Relaxed point defects in GeCdIn3N5 (P2221)

Each is one defect in a periodic cell, named by the atoms that it adds and removes. Nearby atoms may have rearranged, and its site needn't be the most stable one. Unless it was free, the lattice is the bulk crystal's, which may come from another functional.

One interstitial N atom (Cd16Ge16In48N81, charge +1, atomic moments summing to 1.4 μB), loosely relaxed in r2SCAN:
161
Lattice="0 0 -10.0191 9.8333 0 -5.0096 0 -23.648 0" pbc="T T T"
In 9.801 -13.024 -13.782
In 7.385 -5.572 -13.766
Cd 7.403 -1.054 -13.74
N 6.177 -21.511 -12.834
N 8.453 -19.32 -12.677
N 6.074 -16.762 -12.591
N 8.971 -23.64 -12.481
N 8.575 -14.309 -12.54
N 6.13 -11.801 -12.526
N 8.585 -9.29 -12.515
N 6.112 -6.785 -12.528
N 8.438 -4.309 -12.393
N 6.196 -2.128 -12.186
In 7.482 -17.872 -11.476
Cd 4.686 -20.613 -11.426
Cd 7.386 -22.597 -11.254
Cd 9.793 -20.497 -11.269
In 4.887 -15.516 -11.29
In 9.829 -15.51 -11.272
In 7.36 -13.044 -11.273
In 4.91 -10.537 -11.269
In 9.827 -10.532 -11.271
In 2.461 -8.01 -11.266
In 7.377 -8.007 -11.265
In 4.93 -5.502 -11.257
Ge 7.392 -3.239 -11.255
Ge 4.944 -1.087 -11.252
Cd 2.462 -22.681 -11.234
Ge 2.485 -3.24 -11.248
N 3.68 -2.121 -10.319
N 8.596 -2.135 -10.323
N 5.771 -19.003 -10.221
N 3.606 -16.726 -10.057
N 1.423 -4.309 -10.122
N 6.334 -4.304 -10.122
N 5.834 -23.643 -10.004
N 6.887 -19.595 -10.022
N 8.618 -16.824 -10.031
N 1.183 -14.274 -10.038
N 6.138 -14.318 -10.021
N 3.679 -11.804 -10.026
N 8.596 -11.799 -10.028
N 1.24 -9.291 -10.027
N 6.155 -9.29 -10.03
N 3.731 -6.789 -10.006
N 8.645 -6.786 -10.001
N 0.895 -0.017 -9.981
N 1.452 -19.325 -9.9
N 3.682 -21.52 -9.667
N 8.688 -21.644 -9.644
Ge 4.945 -22.58 -8.753
In 0.026 -18.118 -8.813
In 9.815 -18.131 -8.778
In 7.351 -15.581 -8.774
In 2.368 -15.515 -8.766
In 4.9 -13.053 -8.773
In 9.819 -13.047 -8.774
In 2.453 -10.546 -8.768
In 7.37 -10.54 -8.772
In 0.003 -8.065 -8.759
In 4.92 -8.065 -8.761
In 2.471 -5.577 -8.755
In 7.386 -5.568 -8.752
Cd 7.409 -1.055 -8.755
Ge 0.013 -22.576 -8.737
Ge 2.469 -20.413 -8.749
In 4.675 -17.911 -8.662
Cd 0.02 -3.193 -8.746
Cd 4.938 -3.176 -8.749
Cd 2.485 -1.057 -8.739
Ge 7.598 -20.621 -8.581
N 1.268 -21.51 -7.817
N 6.197 -21.526 -7.789
N 8.491 -19.356 -7.561
N 3.487 -19.323 -7.592
N 4.059 -23.642 -7.496
N 1.164 -16.823 -7.507
N 6.102 -16.837 -7.504
N 3.654 -14.309 -7.527
N 8.567 -14.309 -7.54
N 1.212 -11.798 -7.518
N 6.122 -11.792 -7.531
N 3.667 -9.29 -7.508
N 8.583 -9.288 -7.508
N 1.195 -6.785 -7.516
N 6.113 -6.785 -7.519
N 8.988 -0.036 -7.477
N 3.527 -4.309 -7.393
N 8.445 -4.301 -7.386
N 1.279 -2.14 -7.19
N 6.204 -2.123 -7.186
Cd 2.471 -22.625 -6.257
Cd 4.92 -20.463 -6.253
In 7.366 -18.071 -6.257
In 4.893 -15.522 -6.256
In 9.814 -15.53 -6.289
In 2.448 -13.032 -6.262
In 7.365 -13.023 -6.287
In 4.911 -10.531 -6.265
In 9.827 -10.529 -6.264
In 2.46 -8.009 -6.256
In 7.376 -8.008 -6.255
In 4.926 -5.504 -6.251
Ge 2.477 -3.243 -6.254
Ge 4.936 -1.098 -6.253
Cd 7.41 -22.682 -6.207
In 2.397 -18.052 -6.234
In 0.011 -5.502 -6.246
Ge 7.39 -3.239 -6.247
Ge 0.029 -1.105 -6.244
N 3.689 -2.148 -5.325
N 8.585 -2.142 -5.294
N 1.42 -4.303 -5.114
N 6.334 -4.309 -5.118
N 3.701 -16.827 -5.038
N 8.634 -16.829 -5.04
N 1.232 -14.303 -5.006
N 6.141 -14.284 -5.035
N 3.683 -11.792 -5.015
N 8.584 -11.784 -5.021
N 1.238 -9.29 -5.017
N 6.152 -9.287 -5.018
N 3.727 -6.785 -4.994
N 8.648 -6.787 -4.994
N 0.964 -0.069 -4.989
N 5.817 -0.02 -4.99
N 1.358 -19.356 -4.903
N 6.321 -19.327 -4.884
N 3.669 -21.514 -4.691
N 8.586 -21.524 -4.668
Ge 4.927 -22.579 -3.762
Ge 2.435 -20.421 -3.782
Ge 7.375 -20.409 -3.76
In 4.898 -18.115 -3.782
In 2.443 -15.585 -3.767
In 7.374 -15.541 -3.82
In 4.904 -13.043 -3.764
In 2.452 -10.542 -3.757
In 7.362 -10.537 -3.754
In 4.916 -8.063 -3.75
Ge 0.104 -22.667 -3.717
In 0.004 -8.063 -3.749
In 2.471 -5.567 -3.743
Cd 0.024 -3.172 -3.737
Cd 4.947 -3.183 -3.74
Cd 2.523 -1.099 -3.729
N 1.306 -21.548 -2.795
N 3.451 -19.286 -2.685
N 4.059 -23.642 -2.482
N 1.16 -16.822 -2.524
N 3.65 -14.298 -2.531
N 1.206 -11.794 -2.515
N 3.67 -9.293 -2.496
N 1.198 -6.784 -2.508
N 3.531 -4.302 -2.376
N 1.287 -2.136 -2.158
In 2.434 -18.032 -1.282
In 2.438 -13.035 -1.264
Cd 0.072 -20.524 -1.201
In 0.013 -5.501 -1.239
Ge 0.023 -1.12 -1.212

One interstitial N atom (Cd16Ge16In48N81, charge +3), loosely relaxed in r2SCAN:
161
Lattice="0 0 -10.0191 9.8333 0 -5.0096 0 -23.648 0" pbc="T T T"
Ge 9.821 -22.605 -13.833
In 9.832 -13.078 -13.78
In 7.383 -5.621 -13.772
N 6.105 -21.471 -12.922
N 8.4 -19.313 -12.671
N 8.868 -0.11 -12.709
N 6.107 -16.838 -12.523
N 8.592 -14.336 -12.532
N 6.139 -11.828 -12.526
N 8.592 -9.323 -12.52
N 6.112 -6.813 -12.532
N 8.435 -4.329 -12.39
N 6.182 -2.162 -12.201
Cd 7.148 -22.833 -11.606
Ge 9.679 -1.14 -11.427
Cd 4.908 -20.44 -11.294
In 7.373 -18.021 -11.284
In 4.918 -15.542 -11.276
In 7.374 -13.066 -11.273
In 4.915 -10.574 -11.272
In 9.832 -10.574 -11.274
In 2.459 -8.056 -11.267
In 7.374 -8.064 -11.273
In 4.922 -5.555 -11.266
Ge 2.479 -3.297 -11.256
Ge 7.366 -3.286 -11.264
Ge 4.931 -1.151 -11.248
Cd 2.57 -22.684 -11.146
N 9.046 -22.226 -10.426
N 3.66 -2.16 -10.327
N 8.557 -2.117 -10.335
N 1.412 -4.327 -10.124
N 6.321 -4.329 -10.122
N 3.724 -16.843 -10.036
N 8.641 -16.846 -10.035
N 1.24 -14.34 -10.015
N 6.157 -14.335 -10.016
N 3.691 -11.829 -10.018
N 8.607 -11.827 -10.02
N 1.242 -9.322 -10.027
N 6.156 -9.322 -10.026
N 3.723 -6.809 -10.003
N 8.639 -6.829 -10.007
N 0.915 -0.049 -10.02
N 5.84 -0.019 -10.025
N 1.437 -19.308 -9.875
N 6.32 -19.331 -9.926
N 3.719 -21.496 -9.681
N 8.727 -21.562 -9.334
Ge 4.952 -22.573 -8.779
Ge 2.481 -20.412 -8.78
In 0.007 -18.056 -8.79
In 4.887 -18.1 -8.763
In 9.832 -18.095 -8.771
In 2.459 -15.592 -8.768
In 7.372 -15.593 -8.774
In 4.917 -13.077 -8.768
In 2.456 -10.583 -8.766
In 7.374 -10.58 -8.766
In 0.002 -8.107 -8.767
In 4.913 -8.111 -8.766
In 2.463 -5.619 -8.751
In 7.372 -5.636 -8.77
Cd 9.818 -3.233 -8.775
Cd 2.482 -1.093 -8.757
Ge 7.283 -20.309 -8.707
Cd 0.027 -3.267 -8.729
Cd 4.921 -3.237 -8.748
Cd 7.366 -1.085 -8.744
N 1.267 -21.576 -7.878
N 6.218 -21.545 -7.832
N 3.507 -19.359 -7.609
N 8.433 -19.336 -7.633
N 1.199 -16.847 -7.49
N 6.101 -16.848 -7.518
N 3.673 -14.336 -7.524
N 8.587 -14.335 -7.53
N 1.222 -11.831 -7.516
N 6.139 -11.828 -7.515
N 3.672 -9.325 -7.506
N 8.587 -9.32 -7.504
N 1.193 -6.816 -7.519
N 6.098 -6.815 -7.523
N 4.063 -0.016 -7.543
N 3.485 -4.294 -7.383
N 8.431 -4.344 -7.419
N 8.945 -0.112 -7.39
N 6.187 -2.151 -7.18
N 1.27 -2.058 -7.135
Cd 0.153 -20.229 -6.486
Cd 2.506 -22.585 -6.348
In 7.363 -18.022 -6.265
In 0.002 -15.538 -6.26
In 4.917 -15.541 -6.267
In 2.459 -13.066 -6.264
In 7.376 -13.067 -6.266
In 4.918 -10.572 -6.26
In 9.831 -10.573 -6.262
In 2.457 -8.065 -6.259
In 7.373 -8.052 -6.26
In 4.899 -5.553 -6.268
Ge 7.378 -3.306 -6.279
Ge 4.922 -1.104 -6.281
Cd 7.349 -22.604 -6.211
Cd 4.905 -20.458 -6.245
Cd 9.822 -20.346 -6.175
In 2.477 -18.034 -6.248
In 0 -5.567 -6.249
Ge 2.434 -3.255 -6.234
N 8.598 -2.25 -5.312
N 3.632 -2.107 -5.329
N 0.193 -23.126 -5.184
N 1.393 -4.32 -5.114
N 6.32 -4.347 -5.135
N 3.726 -16.838 -5.018
N 8.636 -16.831 -5.037
N 1.243 -14.333 -5.003
N 6.158 -14.335 -5.008
N 3.693 -11.828 -5.01
N 8.608 -11.829 -5.011
N 1.241 -9.326 -5.015
N 6.157 -9.316 -5.015
N 3.717 -6.814 -5.001
N 8.645 -6.812 -4.999
N 5.774 -0.014 -5.024
N 1.384 -19.374 -4.879
N 6.319 -19.335 -4.924
N 3.572 -21.593 -4.702
N 8.579 -21.514 -4.704
Cd 7.293 -1.206 -3.878
Ge 4.881 -22.589 -3.785
Ge 7.367 -20.394 -3.792
In 4.929 -18.099 -3.771
In 2.458 -15.589 -3.757
In 7.373 -15.584 -3.761
In 0 -13.074 -3.761
In 4.915 -13.077 -3.759
In 2.46 -10.581 -3.756
In 7.373 -10.58 -3.759
In 0.002 -8.112 -3.751
In 4.915 -8.102 -3.756
In 2.454 -5.623 -3.756
Cd 4.94 -3.276 -3.768
Ge 2.475 -20.4 -3.744
Cd 2.631 -1.245 -3.619
Ge 0.139 -22.579 -3.264
N 3.523 -19.322 -2.651
N 1.397 -21.484 -2.614
N 1.194 -16.851 -2.5
N 3.673 -14.335 -2.512
N 1.223 -11.828 -2.505
N 3.674 -9.318 -2.496
N 1.193 -6.814 -2.511
N 4.076 -0.016 -2.473
N 3.519 -4.329 -2.396
N 1.268 -2.168 -2.188
In 2.472 -18.04 -1.266
In 0.003 -15.537 -1.268
In 2.457 -13.067 -1.252
In 0.002 -5.548 -1.252
Ge 0.025 -1.203 -1.164

One interstitial N atom (Cd16Ge16In48N81, charge -1), loosely relaxed in r2SCAN:
161
Lattice="0 0 -10.0191 9.8333 0 -5.0096 0 -23.648 0" pbc="T T T"
Ge 9.808 -22.623 -13.805
Ge 7.401 -20.461 -13.758
In 7.402 -15.607 -13.766
In 7.396 -10.561 -13.781
N 6.197 -21.584 -12.857
N 8.464 -19.377 -12.646
N 6.127 -16.857 -12.532
N 8.63 -14.334 -12.524
N 6.164 -11.775 -12.497
N 8.607 -9.296 -12.521
N 6.123 -6.791 -12.542
N 8.931 -0.05 -12.548
N 8.436 -4.307 -12.423
N 6.177 -2.142 -12.221
Cd 7.395 -22.636 -11.273
Cd 4.898 -20.55 -11.345
In 7.395 -18.084 -11.309
In 4.936 -15.577 -11.287
In 7.407 -13.053 -11.29
In 7.387 -8.024 -11.278
In 4.924 -5.509 -11.285
Ge 7.38 -3.241 -11.288
Ge 4.919 -1.092 -11.294
In 2.468 -13.064 -11.243
In 4.928 -10.54 -11.248
N 3.658 -2.131 -10.359
N 8.578 -2.14 -10.351
N 1.413 -4.307 -10.152
N 6.33 -4.311 -10.151
N 3.715 -16.886 -10.095
N 8.673 -16.858 -10.085
N 6.342 -19.413 -10.008
N 1.27 -14.355 -9.996
N 6.178 -14.32 -10.049
N 3.718 -11.819 -10
N 8.63 -11.803 -10.023
N 1.264 -9.297 -10.025
N 6.181 -9.292 -10.015
N 3.738 -6.791 -10.016
N 8.655 -6.791 -10.019
N 0.881 -0.034 -10.047
N 5.802 -0.015 -10.039
N 1.387 -19.381 -9.943
N 3.64 -21.559 -9.742
N 8.589 -21.529 -9.719
In 4.768 -18.383 -8.96
Ge 4.911 -22.577 -8.795
Ge 2.391 -20.502 -8.805
Ge 7.373 -20.425 -8.805
In 2.516 -15.642 -8.771
In 7.485 -15.538 -8.845
In 0.027 -13.084 -8.767
In 4.95 -13.095 -8.763
In 2.477 -10.563 -8.764
In 7.391 -10.567 -8.764
In 0.013 -8.075 -8.773
In 4.926 -8.075 -8.767
In 2.465 -5.576 -8.782
In 7.381 -5.581 -8.781
Cd 0.002 -3.175 -8.788
Cd 4.918 -3.179 -8.792
Cd 7.376 -1.051 -8.788
Cd 2.459 -1.048 -8.787
In 0.05 -18.157 -8.745
N 1.22 -21.597 -7.857
N 6.168 -21.52 -7.868
N 3.413 -19.47 -7.664
N 8.417 -19.335 -7.674
N 1.257 -16.867 -7.505
N 3.701 -14.338 -7.51
N 8.656 -14.283 -7.523
N 1.241 -11.812 -7.515
N 6.161 -11.824 -7.509
N 3.693 -9.303 -7.503
N 8.608 -9.303 -7.507
N 1.206 -6.791 -7.532
N 6.12 -6.79 -7.529
N 4.033 -0.012 -7.54
N 8.949 -0.012 -7.538
N 3.52 -4.31 -7.416
N 8.433 -4.312 -7.415
N 5.515 -17.563 -7.209
N 6.412 -16.429 -7.245
N 1.265 -2.14 -7.215
N 6.179 -2.141 -7.222
Cd 2.471 -22.615 -6.28
Cd 7.363 -22.616 -6.297
Cd 0.04 -20.485 -6.269
Cd 9.817 -20.505 -6.3
Cd 4.938 -20.432 -6.29
In 2.575 -18.061 -6.286
In 0.062 -15.568 -6.288
In 2.47 -13.059 -6.263
In 7.398 -13.074 -6.252
In 4.935 -10.562 -6.26
In 0.018 -10.547 -6.268
In 2.473 -8.021 -6.269
In 7.388 -8.023 -6.27
In 0.007 -5.509 -6.277
In 4.923 -5.507 -6.274
Ge 2.465 -3.242 -6.282
Ge 7.377 -3.243 -6.284
Ge 0.003 -1.102 -6.281
Ge 4.918 -1.096 -6.293
Ge 9.83 -1.103 -6.292
In 7.44 -18.144 -6.19
In 9.819 -15.565 -6.243
In 4.885 -15.441 -6.099
N 3.663 -2.136 -5.352
N 8.573 -2.14 -5.353
N 1.416 -4.311 -5.143
N 6.329 -4.308 -5.14
N 8.677 -16.868 -4.971
N 1.255 -14.319 -4.999
N 3.704 -11.81 -5.004
N 8.639 -11.813 -5.005
N 1.258 -9.295 -5.02
N 6.178 -9.301 -5.022
N 3.74 -6.791 -5.007
N 8.654 -6.791 -5.009
N 0.889 -0.014 -5.035
N 5.804 -0.02 -5.044
N 1.445 -19.329 -4.924
N 3.697 -16.799 -4.942
N 6.193 -14.244 -4.895
N 6.349 -19.394 -4.848
N 8.572 -21.557 -4.717
N 3.675 -21.528 -4.718
Ge 0.005 -22.582 -3.782
Ge 4.924 -22.588 -3.791
Ge 2.468 -20.425 -3.79
In 0.008 -18.145 -3.798
In 4.933 -18.135 -3.785
In 0.043 -13.035 -3.757
In 2.478 -10.548 -3.756
In 0.009 -8.077 -3.762
In 4.933 -8.077 -3.764
In 2.466 -5.579 -3.771
In 7.384 -5.577 -3.771
Cd 0.004 -3.187 -3.778
Cd 4.917 -3.178 -3.776
Cd 2.459 -1.055 -3.786
Cd 7.36 -1.065 -3.785
In 2.427 -15.592 -3.707
In 4.914 -13.025 -3.692
N 1.263 -21.532 -2.854
N 3.517 -19.353 -2.652
N 1.148 -16.854 -2.499
N 3.678 -14.321 -2.486
N 1.264 -11.796 -2.491
N 3.696 -9.294 -2.494
N 1.203 -6.791 -2.523
N 4.036 -0.021 -2.537
N 3.518 -4.31 -2.403
N 1.263 -2.14 -2.213
Cd 2.445 -22.647 -1.295
In 2.423 -18.096 -1.305
In 2.47 -8.02 -1.258
In 0.006 -5.508 -1.267
Ge 2.463 -3.238 -1.272
In 0.021 -10.55 -1.249

One interstitial N atom (Cd16Ge16In48N81, charge +2, atomic moments summing to 0.7 μB), loosely relaxed in r2SCAN:
161
Lattice="0 0 -10.0191 9.8333 0 -5.0096 0 -23.648 0" pbc="T T T"
In 9.807 -13.014 -13.78
In 7.38 -5.573 -13.773
Cd 7.398 -1.08 -13.752
N 6.187 -21.521 -12.846
N 8.485 -19.345 -12.688
N 6.094 -16.791 -12.56
N 8.584 -14.31 -12.532
N 6.139 -11.796 -12.52
N 8.59 -9.289 -12.514
N 6.111 -6.785 -12.533
N 8.964 0.001 -12.496
N 8.433 -4.304 -12.404
N 6.189 -2.125 -12.194
Cd 4.62 -20.749 -11.487
In 7.602 -17.834 -11.537
Cd 7.389 -22.638 -11.27
In 4.912 -15.511 -11.277
In 7.369 -13.031 -11.269
In 4.913 -10.529 -11.267
In 9.831 -10.526 -11.268
In 2.461 -8.008 -11.27
In 7.376 -8.005 -11.269
In 4.924 -5.505 -11.267
Ge 2.476 -3.239 -11.262
Ge 7.386 -3.242 -11.265
Ge 4.937 -1.093 -11.261
Cd 2.425 -22.724 -11.245
N 3.669 -2.115 -10.331
N 8.588 -2.135 -10.333
N 5.669 -19.138 -10.089
N 1.417 -4.302 -10.132
N 6.329 -4.303 -10.131
N 5.83 -23.64 -10.016
N 6.828 -19.404 -9.958
N 8.647 -16.823 -10.017
N 3.633 -16.735 -10.043
N 1.193 -14.271 -10.037
N 6.151 -14.313 -10.014
N 3.687 -11.803 -10.02
N 8.606 -11.799 -10.021
N 1.244 -9.289 -10.025
N 6.159 -9.29 -10.028
N 3.728 -6.786 -10.01
N 8.644 -6.784 -10.007
N 0.879 -0.029 -9.992
N 1.466 -19.327 -9.905
N 8.655 -21.599 -9.669
N 3.682 -21.522 -9.668
Ge 4.947 -22.592 -8.757
In 0.053 -18.113 -8.828
In 7.354 -15.574 -8.772
In 2.372 -15.49 -8.76
In 4.91 -13.042 -8.767
In 9.825 -13.037 -8.765
In 2.456 -10.54 -8.767
In 7.375 -10.534 -8.769
In 0.003 -8.061 -8.762
In 4.919 -8.062 -8.766
In 2.465 -5.575 -8.764
In 7.381 -5.571 -8.763
Cd 0.013 -3.197 -8.759
Cd 4.927 -3.19 -8.764
Cd 7.397 -1.079 -8.765
Ge 0.006 -22.588 -8.748
Ge 2.462 -20.42 -8.747
Cd 2.479 -1.074 -8.744
Ge 7.619 -20.622 -8.526
In 4.579 -17.862 -8.544
N 1.271 -21.529 -7.832
N 6.189 -21.506 -7.802
N 3.452 -19.342 -7.554
N 8.492 -19.337 -7.555
N 4.058 -23.642 -7.504
N 1.171 -16.82 -7.502
N 6.1 -16.838 -7.499
N 3.664 -14.308 -7.518
N 8.572 -14.315 -7.535
N 1.217 -11.798 -7.514
N 6.131 -11.792 -7.523
N 3.672 -9.29 -7.509
N 8.589 -9.287 -7.507
N 1.195 -6.782 -7.521
N 6.113 -6.785 -7.524
N 8.971 -0.027 -7.496
N 3.522 -4.306 -7.399
N 8.439 -4.302 -7.396
N 1.275 -2.139 -7.196
N 6.195 -2.13 -7.198
Cd 2.473 -22.644 -6.264
Cd 0.003 -20.509 -6.271
In 0.021 -15.482 -6.253
In 9.819 -15.522 -6.282
In 2.458 -13.017 -6.256
In 7.374 -13.017 -6.281
In 4.916 -10.522 -6.262
In 2.46 -8.007 -6.261
In 7.378 -8.002 -6.26
In 0.005 -5.502 -6.256
In 4.922 -5.507 -6.259
Ge 2.471 -3.248 -6.26
Ge 7.382 -3.247 -6.258
Ge 0.021 -1.113 -6.255
Ge 4.931 -1.11 -6.265
Cd 7.405 -22.701 -6.21
Cd 4.917 -20.468 -6.242
In 7.363 -18.058 -6.242
In 2.377 -18.038 -6.199
In 4.898 -15.504 -6.234
N 3.676 -2.14 -5.332
N 8.575 -2.14 -5.313
N 1.415 -4.304 -5.122
N 6.327 -4.307 -5.124
N 3.713 -16.833 -5.022
N 8.64 -16.828 -5.031
N 1.25 -14.296 -4.991
N 6.151 -14.283 -5.02
N 3.694 -11.79 -5.008
N 8.592 -11.782 -5.018
N 1.242 -9.288 -5.017
N 6.158 -9.284 -5.019
N 3.726 -6.785 -4.998
N 8.647 -6.783 -4.997
N 0.939 -0.049 -5.007
N 5.814 -0.028 -5.005
N 1.354 -19.357 -4.885
N 6.325 -19.33 -4.882
N 3.665 -21.52 -4.694
N 8.587 -21.527 -4.682
Ge 4.929 -22.595 -3.784
Ge 2.434 -20.431 -3.782
Ge 7.383 -20.416 -3.77
In 4.91 -18.124 -3.769
In 2.458 -15.573 -3.753
In 7.381 -15.532 -3.809
In 4.911 -13.03 -3.752
In 2.454 -10.534 -3.756
In 7.367 -10.529 -3.754
In 0.002 -8.059 -3.754
In 4.917 -8.061 -3.755
In 2.467 -5.571 -3.751
Ge 0.079 -22.657 -3.736
In 0.007 -18.118 -3.743
Cd 0.018 -3.187 -3.748
Cd 4.936 -3.192 -3.75
Cd 2.507 -1.096 -3.746
N 1.286 -21.548 -2.807
N 3.465 -19.308 -2.673
N 4.056 -23.625 -2.483
N 1.183 -16.82 -2.503
N 3.671 -14.306 -2.516
N 1.216 -11.793 -2.509
N 3.674 -9.292 -2.496
N 1.197 -6.783 -2.512
N 3.524 -4.299 -2.384
N 1.281 -2.127 -2.175
In 2.46 -18.033 -1.276
In 2.452 -13.025 -1.263
In 0 -10.522 -1.254
Cd 0.086 -20.53 -1.194
In 0.008 -5.503 -1.247
Ge 0.008 -1.125 -1.233

One interstitial Cd atom (Cd17Ge16In48N80, charge +2), loosely relaxed in r2SCAN:
161
Lattice="0 0 -10.0191 9.8333 0 -5.0096 0 -23.648 0" pbc="T T T"
Ge 9.823 -22.562 -13.794
In 9.828 -18.114 -13.767
In 7.367 -15.569 -13.768
In 9.831 -13.06 -13.771
In 7.371 -10.565 -13.771
In 9.831 -8.093 -13.767
In 7.379 -5.613 -13.751
N 6.075 -21.383 -12.964
N 8.367 -19.36 -12.642
N 9.028 -0.106 -12.581
N 6.088 -16.818 -12.521
N 8.586 -14.315 -12.524
N 6.132 -11.812 -12.522
N 8.585 -9.31 -12.509
N 6.105 -6.807 -12.515
N 8.428 -4.309 -12.394
N 6.181 -2.087 -12.17
Cd 7.336 -21.073 -11.285
Cd 4.651 -20.411 -11.264
In 7.364 -17.963 -11.271
In 4.897 -15.527 -11.269
In 2.451 -13.049 -11.266
In 7.369 -13.046 -11.269
In 4.911 -10.556 -11.265
In 9.828 -10.557 -11.266
In 2.454 -8.04 -11.265
In 7.371 -8.044 -11.26
In 4.91 -5.533 -11.261
Ge 7.369 -3.264 -11.262
Ge 4.813 -1.138 -11.251
Cd 7.431 -0.006 -11.17
N 8.564 -2.086 -10.355
N 3.602 -2.18 -10.316
N 1.387 -4.348 -10.129
N 6.316 -4.307 -10.125
N 3.718 -16.837 -10.029
N 8.641 -16.817 -10.023
N 1.242 -14.317 -10.004
N 6.147 -14.313 -10.019
N 3.686 -11.812 -10.015
N 8.604 -11.814 -10.013
N 1.237 -9.308 -10.02
N 6.154 -9.312 -10.019
N 3.721 -6.807 -10.002
N 8.636 -6.804 -10.004
N 0.877 -0.006 -10.018
N 6.363 -19.367 -9.903
N 1.402 -19.328 -9.896
N 5.713 -0.112 -9.928
N 3.639 -21.54 -9.669
N 8.616 -21.449 -9.601
Ge 2.448 -20.397 -8.76
In 4.906 -18.115 -8.775
In 9.831 -18.085 -8.76
In 2.451 -15.588 -8.764
In 7.369 -15.561 -8.774
In 4.908 -13.06 -8.764
In 9.829 -13.064 -8.764
In 2.454 -10.564 -8.761
In 7.37 -10.567 -8.76
In 4.913 -8.093 -8.759
In 9.828 -8.092 -8.761
In 2.454 -5.609 -8.755
In 7.365 -5.605 -8.765
Cd 0.004 -3.218 -8.766
Cd 4.895 -3.214 -8.754
Cd 9.829 -3.207 -8.759
Cd 2.456 -1.047 -8.764
Ge 4.909 -22.566 -8.726
Ge 7.387 -20.364 -8.612
Cd 7.382 -1.155 -8.593
N 1.254 -21.53 -7.846
N 6.165 -21.515 -7.789
N 3.498 -19.323 -7.635
N 8.451 -19.273 -7.564
N 1.18 -16.836 -7.503
N 6.093 -16.815 -7.542
N 3.663 -14.318 -7.524
N 8.581 -14.316 -7.514
N 1.219 -11.812 -7.509
N 6.131 -11.812 -7.509
N 3.667 -9.307 -7.5
N 8.586 -9.311 -7.501
N 1.186 -6.807 -7.511
N 6.11 -6.811 -7.517
N 4.023 -0.011 -7.492
N 8.961 -0.009 -7.502
N 3.527 -4.354 -7.38
N 8.418 -4.325 -7.402
N 1.319 -2.195 -7.211
N 6.136 -2.188 -7.14
Cd 2.469 -22.621 -6.262
Cd 7.365 -22.641 -6.254
Cd 4.87 -20.455 -6.254
Cd 0.206 -20.415 -6.258
In 2.48 -18.008 -6.267
In 7.373 -17.954 -6.273
In 0.003 -15.526 -6.264
In 4.912 -15.523 -6.272
In 2.454 -13.05 -6.259
In 7.368 -13.046 -6.257
In 4.909 -10.554 -6.255
In 9.832 -10.555 -6.258
In 2.455 -8.039 -6.251
In 7.372 -8.044 -6.253
In 9.819 -5.547 -6.261
Ge 0.12 -1.156 -6.274
In 9.825 -15.518 -6.249
In 0 -5.534 -6.25
In 4.928 -5.55 -6.241
Ge 2.49 -3.294 -6.244
Ge 7.369 -3.293 -6.24
Ge 4.89 -1.11 -6.239
N 3.65 -2.153 -5.3
N 8.585 -2.167 -5.343
N 1.398 -4.319 -5.109
N 6.324 -4.335 -5.089
N 6.288 -19.254 -4.98
N 3.726 -16.806 -5.02
N 8.643 -16.817 -4.99
N 1.238 -14.316 -5.003
N 6.154 -14.319 -5.004
N 3.688 -11.814 -5.004
N 8.607 -11.813 -5.005
N 1.236 -9.311 -5.011
N 6.154 -9.31 -5.009
N 3.72 -6.809 -4.986
N 8.634 -6.81 -4.989
N 0.902 -0.011 -5.015
N 5.777 -0.005 -5.002
N 1.43 -19.273 -4.872
N 3.631 -21.514 -4.689
N 8.563 -21.515 -4.719
Ge 7.339 -20.346 -3.92
Cd 7.354 -1.112 -3.857
Ge 4.878 -22.577 -3.761
Ge 2.445 -20.396 -3.759
In 4.903 -18.091 -3.766
In 2.452 -15.576 -3.756
In 4.91 -13.065 -3.753
In 2.453 -10.566 -3.751
Ge 0.024 -22.593 -3.745
In 4.915 -8.092 -3.745
In 2.456 -5.604 -3.746
Cd 4.919 -3.209 -3.737
Cd 2.457 -1.08 -3.742
N 1.258 -21.514 -2.825
N 3.453 -19.265 -2.648
N 4.012 -23.641 -2.481
N 1.171 -16.802 -2.495
N 3.664 -14.315 -2.509
N 1.217 -11.815 -2.502
N 3.669 -9.31 -2.49
N 1.188 -6.809 -2.509
N 3.51 -4.32 -2.381
N 1.255 -2.148 -2.185
Cd 0.024 -20.46 -1.253
Cd 2.423 -22.628 -1.247
In 2.411 -18.003 -1.245
Ge 2.425 -3.286 -1.248
Ge 0.01 -1.111 -1.245
